Relaxed structures: Pnma Ru4Si3(001) on Fm-3m GeTe(100)

4 cells of Ru4Si3(001) on 5 of GeTe(100), with [010] along [011]; the film is strained by +4.9% and +1.6% in the plane and −3.0% along its normal. The learned potential PET-MAD placed the film on the substrate, for up to three pairs of terminations. DFT then relaxed up to 6 Å on each side of the interface, with the rest of the substrate held and the rest of the film rigid, and the same atoms of each slab alone.

The interface (40 Ge, 64 Ru, 48 Si and 40 Te atoms), relaxed in r2SCAN+rVV10:
192
Lattice="4.2036 0 0 0 21.0178 0 0 0 51.84" pbc="T T F"
Te 0.001 4.084 6.69
Te 0.001 8.287 6.69
Te 0.001 12.491 6.69
Te 0.001 16.695 6.69
Te 0.001 20.898 6.69
Ge 2.103 2.268 6.862
Ge 2.103 6.472 6.862
Ge 2.103 10.676 6.862
Ge 2.103 14.879 6.862
Ge 2.103 19.083 6.862
Ge 4.2 0.091 9.525
Ge 4.2 4.295 9.525
Ge 4.2 8.499 9.525
Ge 4.2 12.702 9.525
Ge 4.2 16.906 9.525
Te 2.103 2.001 9.644
Te 2.103 6.205 9.644
Te 2.103 10.408 9.644
Te 2.103 14.612 9.644
Te 2.103 18.815 9.644
Te 0 0 12.667
Ge 2.102 2.102 12.667
Te 0 4.204 12.667
Ge 2.102 6.305 12.667
Te 0 8.407 12.667
Ge 2.102 10.509 12.667
Te 0 12.611 12.667
Ge 2.102 14.713 12.667
Te 0 16.814 12.667
Ge 2.102 18.916 12.667
Ge 0 0 15.639
Te 2.102 2.102 15.639
Ge 0 4.204 15.639
Te 2.102 6.305 15.639
Ge 0 8.407 15.639
Te 2.102 10.509 15.639
Ge 0 12.611 15.639
Te 2.102 14.713 15.639
Ge 0 16.814 15.639
Te 2.102 18.916 15.639
Te 0 0 18.612
Ge 2.102 2.102 18.612
Te 0 4.204 18.612
Ge 2.102 6.305 18.612
Te 0 8.407 18.612
Ge 2.102 10.509 18.612
Te 0 12.611 18.612
Ge 2.102 14.713 18.612
Te 0 16.814 18.612
Ge 2.102 18.916 18.612
Ge 0 0 21.584
Te 2.102 2.102 21.584
Ge 0 4.204 21.584
Te 2.102 6.305 21.584
Ge 0 8.407 21.584
Te 2.102 10.509 21.584
Ge 0 12.611 21.584
Te 2.102 14.713 21.584
Ge 0 16.814 21.584
Te 2.102 18.916 21.584
Ge 1.85 2.097 24.405
Te 0.016 4.261 24.382
Ge 1.838 10.552 24.376
Ge 1.852 14.719 24.39
Ge 1.875 18.888 24.382
Ge 1.875 6.335 24.458
Te 0.005 8.415 24.5
Te 4.184 12.611 24.495
Te 0.002 20.985 24.452
Te 0.001 16.805 24.55
Te 3.63 2.335 27.071
Te 1.968 10.151 27.484
Te 2.186 6.205 27.664
Te 1.432 13.953 28.019
Te 1.468 19.394 28.07
Ge 3.942 11.746 28.62
Ge 3.617 4.281 28.855
Ge 3.568 16.303 28.862
Ge 3.587 0.613 29.016
Ge 3.479 8.518 29.204
Ru 1.48 4.913 30.095
Ru 1.253 9.959 30.062
Ru 1.493 0.036 30.192
Ru 1.467 15.59 30.167
Si 1.472 17.978 30.181
Si 1.535 2.434 30.306
Si 1.577 12.569 30.26
Si 1.486 7.363 30.354
Ru 3.636 11.988 31.102
Ru 3.574 17.31 31.228
Ru 3.618 1.622 31.338
Ru 3.594 6.74 31.251
Si 3.587 14.87 31.44
Si 3.604 4.354 31.546
Si 3.584 20.141 31.518
Si 3.515 9.7 31.602
Ru 1.499 13.745 32.246
Ru 1.482 19.054 32.24
Ru 1.503 3.288 32.415
Ru 1.513 8.473 32.376
Ru 1.494 5.852 32.848
Ru 1.516 11.104 32.787
Ru 1.482 16.396 32.807
Ru 1.512 0.645 32.867
Si 3.6 12.216 33.634
Si 3.594 6.969 33.667
Si 3.589 17.441 33.697
Si 3.605 1.69 33.769
Ru 3.595 14.657 33.906
Ru 3.598 19.907 33.926
Ru 3.6 4.165 33.967
Ru 3.606 9.416 33.955
Ru 1.493 2.423 35.024
Si 1.498 4.957 35.01
Ru 1.496 7.665 35.006
Si 1.503 10.225 34.989
Ru 1.488 12.903 34.979
Si 1.495 15.426 34.967
Ru 1.498 18.167 34.993
Si 1.493 20.664 34.989
Ru 3.597 0.68 36.154
Si 3.597 3.268 36.166
Ru 3.597 5.935 36.154
Si 3.597 8.522 36.166
Ru 3.597 11.189 36.154
Si 3.597 13.777 36.166
Ru 3.597 16.444 36.154
Si 3.597 19.031 36.166
Si 1.494 1.571 37.253
Ru 1.495 4.159 37.267
Si 1.494 6.826 37.253
Ru 1.495 9.414 37.267
Si 1.494 12.08 37.253
Ru 1.495 14.668 37.267
Si 1.494 17.335 37.253
Ru 1.495 19.923 37.267
Ru 3.594 2.427 38.45
Ru 3.594 7.681 38.45
Ru 3.594 12.936 38.45
Ru 3.594 18.19 38.45
Si 3.594 5.159 38.453
Si 3.594 10.413 38.453
Si 3.594 15.668 38.453
Si 3.594 20.922 38.453
Ru 1.493 0.675 39.497
Ru 1.493 5.929 39.497
Ru 1.493 11.184 39.497
Ru 1.493 16.438 39.497
Si 1.491 3.136 39.75
Si 1.491 8.391 39.75
Si 1.491 13.645 39.75
Si 1.491 18.9 39.75
Ru 3.596 4.232 40.604
Ru 3.596 9.487 40.604
Ru 3.596 14.741 40.604
Ru 3.596 19.996 40.604
Ru 3.595 1.606 41.096
Ru 3.595 6.861 41.096
Ru 3.595 12.115 41.096
Ru 3.595 17.37 41.096
Si 1.493 0.527 42.03
Si 1.493 5.781 42.03
Si 1.493 11.036 42.03
Si 1.493 16.29 42.03
Ru 1.494 3.289 42.207
Ru 1.494 8.543 42.207
Ru 1.494 13.798 42.207
Ru 1.494 19.052 42.207
Si 3.595 2.534 43.246
Ru 3.592 5.035 43.159
Si 3.595 7.789 43.246
Ru 3.592 10.289 43.159
Si 3.595 13.043 43.246
Ru 3.592 15.543 43.159
Si 3.595 18.298 43.246
Ru 3.592 20.798 43.159
Ru 1.494 1.444 44.376
Ru 1.494 6.699 44.376
Ru 1.494 11.953 44.376
Ru 1.494 17.207 44.376
Si 1.495 4.214 44.509
Si 1.495 9.468 44.509
Si 1.495 14.723 44.509
Si 1.495 19.977 44.509
Si 3.596 0.684 45.405
Ru 3.597 3.364 45.414
Si 3.596 5.938 45.405
Ru 3.597 8.619 45.414
Si 3.596 11.193 45.405
Ru 3.597 13.873 45.414
Si 3.596 16.447 45.405
Ru 3.597 19.128 45.414

The strained slab of Pnma Ru4Si3(001) alone (64 Ru and 48 Si atoms), relaxed in r2SCAN+rVV10:
112
Lattice="4.2036 0 0 0 21.0178 0 0 0 28.8" pbc="T T F"
Si 1.477 2.232 6.813
Si 1.477 7.487 6.813
Si 1.476 12.742 6.813
Si 1.476 17.995 6.813
Ru 1.477 4.944 6.876
Ru 1.477 10.198 6.876
Ru 1.476 15.452 6.876
Ru 1.478 20.707 6.876
Ru 3.579 1.59 7.681
Ru 3.578 6.844 7.682
Ru 3.578 12.1 7.681
Ru 3.578 17.353 7.681
Si 3.579 4.441 8.005
Si 3.578 9.696 8.005
Si 3.578 14.949 8.005
Si 3.579 20.204 8.005
Ru 1.475 3.235 8.936
Ru 1.476 8.489 8.936
Ru 1.475 13.744 8.936
Ru 1.474 18.998 8.936
Ru 1.476 0.617 9.388
Ru 1.477 5.872 9.388
Ru 1.477 11.126 9.388
Ru 1.477 16.381 9.388
Si 3.578 1.778 10.106
Si 3.578 7.032 10.106
Si 3.578 12.287 10.105
Si 3.578 17.542 10.105
Ru 3.578 4.197 10.46
Ru 3.578 9.451 10.46
Ru 3.577 14.706 10.46
Ru 3.577 19.96 10.46
Ru 1.475 2.433 11.57
Si 1.476 4.975 11.561
Ru 1.475 7.687 11.57
Si 1.476 10.229 11.561
Ru 1.474 12.941 11.57
Si 1.475 15.484 11.561
Ru 1.474 18.196 11.57
Si 1.475 20.738 11.561
Ru 3.577 0.693 12.706
Si 3.576 3.28 12.718
Ru 3.577 5.948 12.706
Si 3.576 8.535 12.718
Ru 3.577 11.202 12.706
Si 3.576 13.789 12.718
Ru 3.577 16.456 12.706
Si 3.576 19.044 12.718
Si 1.473 1.584 13.805
Ru 1.474 4.172 13.82
Si 1.473 6.838 13.805
Ru 1.474 9.427 13.82
Si 1.473 12.093 13.805
Ru 1.474 14.681 13.82
Si 1.473 17.347 13.805
Ru 1.474 19.936 13.82
Ru 3.574 2.439 15.002
Si 3.574 5.171 15.005
Ru 3.574 7.694 15.002
Si 3.574 10.426 15.005
Ru 3.574 12.948 15.002
Si 3.574 15.68 15.005
Ru 3.574 18.203 15.002
Si 3.574 20.935 15.005
Ru 1.473 0.688 16.049
Ru 1.473 5.942 16.049
Ru 1.473 11.197 16.049
Ru 1.473 16.451 16.049
Si 1.47 3.149 16.302
Si 1.47 8.403 16.302
Si 1.47 13.658 16.302
Si 1.47 18.912 16.302
Ru 3.575 4.245 17.156
Ru 3.575 9.5 17.156
Ru 3.575 14.754 17.156
Ru 3.575 20.009 17.156
Ru 3.575 1.619 17.648
Ru 3.575 6.874 17.648
Ru 3.575 12.128 17.648
Ru 3.575 17.383 17.648
Si 1.473 0.539 18.582
Si 1.473 5.794 18.582
Si 1.473 11.048 18.582
Si 1.473 16.303 18.582
Ru 1.473 3.301 18.759
Ru 1.473 8.556 18.759
Ru 1.473 13.81 18.759
Ru 1.473 19.065 18.759
Ru 3.571 5.047 19.711
Ru 3.571 10.302 19.711
Ru 3.571 15.556 19.711
Ru 3.571 20.811 19.711
Si 3.574 2.547 19.798
Si 3.574 7.802 19.798
Si 3.574 13.056 19.798
Si 3.574 18.311 19.798
Ru 1.474 1.457 20.928
Ru 1.474 6.711 20.928
Ru 1.474 11.966 20.928
Ru 1.474 17.22 20.928
Si 1.475 4.226 21.061
Si 1.475 9.481 21.061
Si 1.475 14.735 21.061
Si 1.475 19.99 21.061
Si 3.576 0.697 21.957
Ru 3.576 3.377 21.966
Si 3.576 5.951 21.957
Ru 3.576 8.631 21.966
Si 3.576 11.206 21.957
Ru 3.576 13.886 21.966
Si 3.576 16.46 21.957
Ru 3.576 19.14 21.966

The interface (40 Ge, 64 Ru, 48 Si and 40 Te atoms), relaxed in r2SCAN+rVV10:
192
Lattice="4.2036 0 0 0 21.0178 0 0 0 51.84" pbc="T T F"
Te 0.001 4.084 6.801
Te 0.001 8.287 6.801
Te 0.001 12.491 6.801
Te 0.001 16.695 6.801
Te 0.001 20.898 6.801
Ge 2.103 2.268 6.973
Ge 2.103 6.472 6.973
Ge 2.103 10.676 6.973
Ge 2.103 14.879 6.973
Ge 2.103 19.083 6.973
Ge 4.2 0.091 9.636
Ge 4.2 4.295 9.636
Ge 4.2 8.499 9.636
Ge 4.2 12.702 9.636
Ge 4.2 16.906 9.636
Te 2.103 2.001 9.755
Te 2.103 6.205 9.755
Te 2.103 10.408 9.755
Te 2.103 14.612 9.755
Te 2.103 18.815 9.755
Te 0 0 12.778
Ge 2.102 2.102 12.778
Te 0 4.204 12.778
Ge 2.102 6.305 12.778
Te 0 8.407 12.778
Ge 2.102 10.509 12.778
Te 0 12.611 12.778
Ge 2.102 14.713 12.778
Te 0 16.814 12.778
Ge 2.102 18.916 12.778
Ge 0 0 15.75
Te 2.102 2.102 15.75
Ge 0 4.204 15.75
Te 2.102 6.305 15.75
Ge 0 8.407 15.75
Te 2.102 10.509 15.75
Ge 0 12.611 15.75
Te 2.102 14.713 15.75
Ge 0 16.814 15.75
Te 2.102 18.916 15.75
Te 0 0 18.722
Ge 2.102 2.102 18.722
Te 0 4.204 18.722
Ge 2.102 6.305 18.722
Te 0 8.407 18.722
Ge 2.102 10.509 18.722
Te 0 12.611 18.722
Ge 2.102 14.713 18.722
Te 0 16.814 18.722
Ge 2.102 18.916 18.722
Ge 0 0 21.695
Te 2.102 2.102 21.695
Ge 0 4.204 21.695
Te 2.102 6.305 21.695
Ge 0 8.407 21.695
Te 2.102 10.509 21.695
Ge 0 12.611 21.695
Te 2.102 14.713 21.695
Ge 0 16.814 21.695
Te 2.102 18.916 21.695
Ge 1.856 2.112 24.501
Ge 1.858 6.309 24.502
Ge 1.866 10.5 24.5
Ge 1.896 14.709 24.5
Ge 1.873 18.917 24.517
Te 4.19 4.198 24.596
Te 0.007 8.398 24.643
Te 0.024 12.611 24.613
Te 0.026 16.815 24.556
Te 4.202 21.003 24.61
Te 2.755 14.974 27.458
Te 1.676 2.008 27.576
Te 2.013 18.845 27.635
Te 1.68 5.701 27.947
Te 2.068 10.835 27.983
Ge 3.745 3.69 28.497
Ge 3.71 8.096 28.779
Ge 3.663 17.135 28.771
Ge 3.627 0.067 28.851
Ge 3.67 12.944 28.991
Ru 1.716 1.654 30.232
Ru 1.677 7.15 30.243
Si 1.67 9.612 30.225
Ru 1.536 12.499 30.24
Si 1.663 15.031 30.214
Ru 1.507 17.595 30.169
Si 1.66 4.446 30.253
Si 1.518 20.174 30.305
Ru 3.772 3.634 31.111
Si 3.765 6.2 31.214
Si 3.78 1.002 31.333
Ru 3.779 8.921 31.259
Si 3.725 11.373 31.317
Ru 3.733 14.294 31.283
Ru 3.627 19.43 31.285
Si 3.66 16.734 31.359
Ru 1.657 10.615 32.444
Ru 1.565 0.052 32.546
Si 1.616 2.61 32.452
Ru 1.647 5.28 32.459
Si 1.646 7.867 32.484
Si 1.648 13.184 32.479
Ru 1.617 15.923 32.503
Si 1.593 18.409 32.466
Ru 3.7 1.897 33.532
Ru 3.743 7.058 33.514
Ru 3.744 12.37 33.537
Si 3.732 4.376 33.572
Si 3.729 9.596 33.609
Si 3.711 14.873 33.615
Ru 3.721 17.647 33.572
Si 3.716 20.107 33.613
Ru 1.62 3.569 34.669
Ru 1.629 8.816 34.651
Ru 1.621 14.098 34.665
Ru 1.622 19.316 34.711
Si 1.621 1.117 34.898
Si 1.63 6.35 34.885
Si 1.632 11.621 34.867
Si 1.617 16.86 34.879
Ru 3.725 0.063 35.743
Ru 3.725 5.317 35.743
Ru 3.725 10.572 35.743
Ru 3.725 15.826 35.743
Ru 3.728 2.69 36.259
Ru 3.728 7.944 36.259
Ru 3.728 13.199 36.259
Ru 3.728 18.453 36.259
Si 1.626 3.785 37.11
Si 1.626 9.04 37.11
Si 1.626 14.294 37.11
Si 1.626 19.548 37.11
Ru 1.624 0.992 37.364
Ru 1.624 6.247 37.364
Ru 1.624 11.501 37.364
Ru 1.624 16.756 37.364
Si 3.725 1.756 38.41
Ru 3.728 4.491 38.412
Si 3.725 7.011 38.41
Ru 3.728 9.746 38.412
Si 3.725 12.265 38.41
Ru 3.728 15 38.412
Si 3.725 17.52 38.41
Ru 3.728 20.255 38.412
Si 1.624 0.089 39.607
Ru 1.624 2.756 39.595
Si 1.624 5.344 39.607
Ru 1.624 8.011 39.595
Si 1.624 10.598 39.607
Ru 1.624 13.265 39.595
Si 1.624 15.853 39.607
Ru 1.624 18.52 39.595
Ru 3.726 0.981 40.709
Si 3.724 3.647 40.694
Ru 3.726 6.235 40.709
Si 3.724 8.902 40.694
Ru 3.726 11.49 40.709
Si 3.724 14.156 40.694
Ru 3.726 16.744 40.709
Si 3.724 19.411 40.694
Si 1.623 1.965 41.904
Ru 1.622 4.525 41.949
Si 1.623 7.219 41.904
Ru 1.622 9.779 41.949
Si 1.623 12.474 41.904
Ru 1.622 15.034 41.949
Si 1.623 17.728 41.904
Ru 1.622 20.288 41.949
Ru 3.723 2.773 42.91
Ru 3.723 8.027 42.91
Ru 3.723 13.282 42.91
Ru 3.723 18.536 42.91
Si 3.723 0.133 43.012
Si 3.723 5.387 43.012
Si 3.723 10.641 43.012
Si 3.723 15.896 43.012
Ru 1.62 1.165 44.139
Ru 1.62 6.419 44.139
Ru 1.62 11.674 44.139
Ru 1.62 16.928 44.139
Ru 1.623 3.666 44.571
Ru 1.623 8.921 44.571
Ru 1.623 14.175 44.571
Ru 1.623 19.43 44.571
Si 3.719 1.97 45.199
Ru 3.724 4.68 45.185
Si 3.719 7.224 45.199
Ru 3.724 9.934 45.185
Si 3.719 12.479 45.199
Ru 3.724 15.189 45.185
Si 3.719 17.733 45.199
Ru 3.724 20.443 45.185

The strained slab of Pnma Ru4Si3(001) alone (64 Ru and 48 Si atoms), relaxed in r2SCAN+rVV10:
112
Lattice="4.2036 0 0 0 21.0178 0 0 0 28" pbc="T T F"
Si 1.658 4.345 6.542
Si 1.658 9.6 6.542
Si 1.658 14.854 6.542
Si 1.658 20.108 6.542
Ru 1.658 1.736 6.575
Ru 1.658 6.991 6.575
Ru 1.658 12.245 6.575
Ru 1.658 17.5 6.575
Si 3.76 0.932 7.484
Ru 3.76 3.611 7.508
Si 3.76 6.187 7.484
Ru 3.76 8.865 7.508
Si 3.76 11.441 7.484
Ru 3.76 14.119 7.508
Si 3.76 16.696 7.484
Ru 3.76 19.374 7.508
Si 1.658 2.516 8.743
Si 1.658 7.77 8.743
Si 1.658 13.025 8.743
Si 1.658 18.279 8.743
Ru 1.658 5.223 8.8
Ru 1.658 10.477 8.8
Ru 1.658 15.732 8.8
Ru 1.658 20.986 8.8
Ru 3.76 1.762 9.799
Si 3.76 4.286 9.817
Ru 3.76 7.016 9.799
Si 3.76 9.54 9.817
Ru 3.76 12.271 9.799
Si 3.76 14.795 9.817
Ru 3.76 17.525 9.799
Si 3.76 20.049 9.817
Ru 1.658 3.44 10.953
Ru 1.658 8.694 10.953
Ru 1.658 13.949 10.953
Ru 1.658 19.203 10.953
Si 1.658 0.991 11.125
Si 1.657 6.245 11.125
Si 1.658 11.5 11.125
Si 1.658 16.754 11.125
Ru 3.759 5.215 11.994
Ru 3.759 10.469 11.994
Ru 3.759 15.724 11.994
Ru 3.759 20.978 11.994
Ru 3.761 2.587 12.509
Ru 3.761 7.842 12.509
Ru 3.761 13.096 12.509
Ru 3.761 18.351 12.509
Si 1.66 3.683 13.36
Si 1.66 8.937 13.36
Si 1.66 14.191 13.36
Si 1.66 19.446 13.36
Ru 1.658 0.89 13.614
Ru 1.658 6.144 13.614
Ru 1.658 11.399 13.614
Ru 1.658 16.653 13.614
Si 3.759 1.654 14.66
Ru 3.762 4.389 14.662
Si 3.759 6.908 14.66
Ru 3.762 9.643 14.662
Si 3.759 12.163 14.66
Ru 3.762 14.898 14.662
Si 3.759 17.417 14.66
Ru 3.762 20.152 14.662
Ru 1.658 2.654 15.845
Ru 1.658 7.908 15.845
Ru 1.658 13.163 15.845
Ru 1.658 18.417 15.845
Si 1.658 5.241 15.857
Si 1.658 10.496 15.857
Si 1.658 15.75 15.857
Si 1.658 21.005 15.857
Si 3.758 3.545 16.944
Si 3.758 8.799 16.944
Si 3.758 14.054 16.944
Si 3.758 19.308 16.944
Ru 3.759 0.878 16.959
Ru 3.759 6.133 16.959
Ru 3.759 11.387 16.959
Ru 3.759 16.642 16.959
Si 1.656 1.862 18.154
Ru 1.656 4.422 18.199
Si 1.656 7.117 18.154
Ru 1.656 9.677 18.199
Si 1.656 12.371 18.154
Ru 1.656 14.931 18.199
Si 1.656 17.626 18.154
Ru 1.656 20.186 18.199
Ru 3.757 2.671 19.16
Ru 3.757 7.925 19.16
Ru 3.757 13.179 19.16
Ru 3.757 18.434 19.16
Si 3.756 0.03 19.262
Si 3.756 5.285 19.262
Si 3.756 10.539 19.262
Si 3.756 15.793 19.262
Ru 1.654 1.062 20.389
Ru 1.654 6.317 20.389
Ru 1.654 11.571 20.389
Ru 1.654 16.826 20.389
Ru 1.657 3.564 20.821
Ru 1.657 8.818 20.821
Ru 1.657 14.073 20.821
Ru 1.657 19.327 20.821
Si 3.753 1.867 21.449
Ru 3.758 4.577 21.435
Si 3.753 7.122 21.449
Ru 3.758 9.832 21.435
Si 3.753 12.376 21.449
Ru 3.758 15.086 21.435
Si 3.753 17.631 21.449
Ru 3.758 20.341 21.435

The interface (40 Ge, 64 Ru, 48 Si and 40 Te atoms), relaxed in r2SCAN+rVV10:
192
Lattice="4.2036 0 0 0 21.0178 0 0 0 51.84" pbc="T T F"
Te 0.001 4.084 6.654
Te 0.001 8.287 6.654
Te 0.001 12.491 6.654
Te 0.001 16.695 6.654
Te 0.001 20.898 6.654
Ge 2.103 2.268 6.826
Ge 2.103 6.472 6.826
Ge 2.103 10.676 6.826
Ge 2.103 14.879 6.826
Ge 2.103 19.083 6.826
Ge 4.2 0.091 9.489
Ge 4.2 4.295 9.489
Ge 4.2 8.499 9.489
Ge 4.2 12.702 9.489
Ge 4.2 16.906 9.489
Te 2.103 2.001 9.608
Te 2.103 6.205 9.608
Te 2.103 10.408 9.608
Te 2.103 14.612 9.608
Te 2.103 18.815 9.608
Te 0 0 12.631
Ge 2.102 2.102 12.631
Te 0 4.204 12.631
Ge 2.102 6.305 12.631
Te 0 8.407 12.631
Ge 2.102 10.509 12.631
Te 0 12.611 12.631
Ge 2.102 14.713 12.631
Te 0 16.814 12.631
Ge 2.102 18.916 12.631
Ge 0 0 15.603
Te 2.102 2.102 15.603
Ge 0 4.204 15.603
Te 2.102 6.305 15.603
Ge 0 8.407 15.603
Te 2.102 10.509 15.603
Ge 0 12.611 15.603
Te 2.102 14.713 15.603
Ge 0 16.814 15.603
Te 2.102 18.916 15.603
Te 0 0 18.576
Ge 2.102 2.102 18.576
Te 0 4.204 18.576
Ge 2.102 6.305 18.576
Te 0 8.407 18.576
Ge 2.102 10.509 18.576
Te 0 12.611 18.576
Ge 2.102 14.713 18.576
Te 0 16.814 18.576
Ge 2.102 18.916 18.576
Ge 0 0 21.548
Te 2.102 2.102 21.548
Ge 0 4.204 21.548
Te 2.102 6.305 21.548
Ge 0 8.407 21.548
Te 2.102 10.509 21.548
Ge 0 12.611 21.548
Te 2.102 14.713 21.548
Ge 0 16.814 21.548
Te 2.102 18.916 21.548
Ge 1.839 10.472 24.332
Ge 1.868 2.088 24.367
Ge 1.846 6.296 24.367
Te 4.188 12.598 24.436
Ge 1.836 14.656 24.368
Ge 1.87 18.885 24.35
Te 0.005 21.008 24.431
Te 0.004 4.204 24.462
Te 4.19 8.401 24.487
Te 4.202 16.802 24.485
Te 2.207 14.93 27.36
Te 1.935 19.167 27.407
Te 2.811 2.071 27.528
Te 2.156 6.251 27.715
Te 2.272 11.33 27.801
Ge 3.988 20.703 28.335
Ge 0.356 3.999 28.506
Ge 4.201 8.705 28.632
Ge 3.862 13.285 28.601
Ge 4.021 16.964 28.648
Ru 1.699 13.391 29.779
Ru 1.996 2.518 29.984
Ru 2.146 7.8 30.002
Ru 2.041 18.36 29.975
Si 1.993 0.042 30.1
Si 2.159 5.099 30.054
Si 2.146 10.197 30.077
Si 1.892 15.869 30.084
Ru 4.117 20.257 30.932
Si 4.127 1.742 31
Ru 0.003 4.358 30.998
Si 0.019 6.857 31
Ru 3.989 15.14 31.034
Ru 0.059 9.637 31.123
Si 0.06 12.093 31.09
Si 4.109 17.618 31.103
Ru 2.164 11.496 32.088
Ru 2.088 6.017 32.227
Si 2.056 13.97 32.174
Si 2.009 19.218 32.247
Ru 2.042 0.872 32.286
Si 2.055 3.366 32.272
Si 2.075 8.477 32.289
Ru 1.933 16.733 32.288
Ru 4.188 13.199 33.233
Ru 4.152 2.627 33.275
Ru 4.165 7.752 33.289
Ru 4.107 18.546 33.271
Si 4.132 0.139 33.501
Si 4.169 5.311 33.485
Si 4.181 10.746 33.511
Si 4.101 15.964 33.477
Ru 2.06 9.627 34.308
Ru 2.052 4.329 34.41
Ru 2.067 14.865 34.374
Ru 2.023 20.126 34.416
Ru 2.052 1.732 34.89
Ru 2.052 6.987 34.89
Ru 2.052 12.241 34.89
Ru 2.052 17.496 34.89
Si 4.154 2.827 35.742
Si 4.154 8.082 35.742
Si 4.154 13.336 35.742
Si 4.154 18.591 35.742
Ru 4.152 0.035 35.996
Ru 4.152 5.289 35.996
Ru 4.152 10.544 35.996
Ru 4.152 15.798 35.996
Si 2.049 0.799 37.042
Ru 2.053 3.534 37.043
Si 2.049 6.053 37.042
Ru 2.053 8.788 37.043
Si 2.049 11.308 37.042
Ru 2.053 14.043 37.043
Si 2.049 16.562 37.042
Ru 2.053 19.297 37.043
Ru 4.152 1.799 38.227
Si 4.152 4.386 38.239
Ru 4.152 7.053 38.227
Si 4.152 9.641 38.239
Ru 4.152 12.308 38.227
Si 4.152 14.895 38.239
Ru 4.152 17.562 38.227
Si 4.152 20.15 38.239
Ru 2.05 0.023 39.34
Si 2.049 2.69 39.326
Ru 2.05 5.278 39.34
Si 2.049 7.944 39.326
Ru 2.05 10.532 39.34
Si 2.049 13.199 39.326
Ru 2.05 15.787 39.34
Si 2.049 18.453 39.326
Si 4.149 1.023 40.526
Ru 4.15 3.545 40.523
Si 4.149 6.277 40.526
Ru 4.15 8.8 40.523
Si 4.149 11.531 40.526
Ru 4.15 14.054 40.523
Si 4.149 16.786 40.526
Ru 4.15 19.308 40.523
Ru 2.049 1.779 41.576
Ru 2.049 7.033 41.576
Ru 2.049 12.288 41.576
Ru 2.049 17.542 41.576
Si 2.051 4.21 41.928
Si 2.051 9.465 41.928
Si 2.051 14.719 41.928
Si 2.051 19.974 41.928
Ru 4.153 0.117 42.676
Ru 4.153 5.371 42.676
Ru 4.153 10.626 42.676
Ru 4.153 15.88 42.676
Ru 4.15 2.75 43.115
Ru 4.15 8.005 43.115
Ru 4.15 13.259 43.115
Ru 4.15 18.514 43.115
Si 2.051 1.528 44.014
Si 2.051 6.782 44.014
Si 2.051 12.037 44.014
Si 2.051 17.291 44.014
Ru 2.049 4.373 44.346
Ru 2.049 9.628 44.346
Ru 2.049 14.882 44.346
Ru 2.049 20.137 44.346
Ru 4.151 1.063 45.2
Si 4.15 3.755 45.227
Ru 4.151 6.317 45.2
Si 4.15 9.009 45.227
Ru 4.151 11.572 45.2
Si 4.15 14.264 45.227
Ru 4.151 16.826 45.2
Si 4.15 19.518 45.227

The strained slab of Pnma Ru4Si3(001) alone (64 Ru and 48 Si atoms), relaxed in r2SCAN+rVV10:
112
Lattice="4.2036 0 0 0 21.0178 0 0 0 28.8" pbc="T T F"
Ru 2.058 2.626 6.815
Si 2.058 5.167 6.832
Ru 2.059 7.881 6.815
Si 2.059 10.422 6.832
Ru 2.058 13.135 6.815
Si 2.058 15.676 6.832
Ru 2.058 18.39 6.815
Si 2.058 20.931 6.832
Si 4.16 1.793 7.728
Si 4.16 7.047 7.728
Si 4.16 12.302 7.728
Si 4.16 17.556 7.728
Ru 4.16 4.484 7.811
Ru 4.161 9.739 7.812
Ru 4.16 14.993 7.811
Ru 4.16 20.248 7.811
Ru 2.058 0.883 9.021
Si 2.059 3.367 9.022
Ru 2.058 6.138 9.021
Si 2.059 8.621 9.022
Ru 2.059 11.393 9.021
Si 2.059 13.875 9.022
Ru 2.058 16.647 9.021
Si 2.058 19.13 9.022
Ru 4.16 2.65 10.025
Ru 4.16 7.905 10.025
Ru 4.161 13.159 10.025
Ru 4.16 18.414 10.025
Si 4.16 0.133 10.174
Si 4.16 5.388 10.174
Si 4.16 10.642 10.174
Si 4.16 15.897 10.174
Ru 2.058 4.339 11.145
Ru 2.057 9.593 11.145
Ru 2.058 14.848 11.145
Ru 2.058 20.102 11.145
Ru 2.06 1.713 11.637
Ru 2.06 6.968 11.637
Ru 2.06 12.222 11.637
Ru 2.06 17.477 11.637
Si 4.162 2.808 12.488
Si 4.162 8.063 12.488
Si 4.162 13.317 12.488
Si 4.162 18.572 12.488
Ru 4.16 0.015 12.742
Ru 4.16 5.27 12.742
Ru 4.16 10.524 12.742
Ru 4.16 15.779 12.742
Si 2.057 0.78 13.788
Ru 2.06 3.515 13.79
Si 2.057 6.034 13.788
Ru 2.06 8.769 13.79
Si 2.057 11.289 13.788
Ru 2.06 14.024 13.79
Si 2.057 16.543 13.788
Ru 2.06 19.278 13.79
Ru 4.16 1.78 14.974
Si 4.16 4.367 14.986
Ru 4.16 7.034 14.974
Si 4.16 9.621 14.986
Ru 4.16 12.289 14.974
Si 4.16 14.876 14.986
Ru 4.16 17.543 14.974
Si 4.16 20.13 14.986
Ru 2.058 0.004 16.087
Si 2.057 2.671 16.072
Ru 2.058 5.258 16.087
Si 2.057 7.925 16.072
Ru 2.058 10.513 16.087
Si 2.057 13.179 16.072
Ru 2.058 15.767 16.087
Si 2.057 18.434 16.072
Si 4.157 1.003 17.272
Ru 4.157 3.526 17.269
Si 4.157 6.258 17.272
Ru 4.157 8.78 17.269
Si 4.157 11.512 17.272
Ru 4.157 14.035 17.269
Si 4.157 16.767 17.272
Ru 4.157 19.289 17.269
Ru 2.057 1.76 18.323
Ru 2.057 7.014 18.323
Ru 2.057 12.269 18.323
Ru 2.057 17.523 18.323
Si 2.059 4.191 18.674
Si 2.059 9.445 18.674
Si 2.059 14.7 18.674
Si 2.059 19.954 18.674
Ru 4.161 0.098 19.422
Ru 4.161 5.352 19.422
Ru 4.161 10.607 19.422
Ru 4.161 15.861 19.422
Ru 4.157 2.731 19.862
Ru 4.157 7.985 19.862
Ru 4.157 13.24 19.862
Ru 4.157 18.494 19.862
Si 2.059 1.508 20.761
Si 2.059 6.763 20.761
Si 2.059 12.017 20.761
Si 2.059 17.272 20.761
Ru 2.057 4.354 21.093
Ru 2.057 9.608 21.093
Ru 2.057 14.863 21.093
Ru 2.057 20.117 21.093
Ru 4.159 1.044 21.946
Ru 4.159 6.298 21.946
Ru 4.159 11.553 21.946
Ru 4.159 16.807 21.946
Si 4.158 3.736 21.974
Si 4.158 8.99 21.974
Si 4.158 14.245 21.974
Si 4.158 19.499 21.974
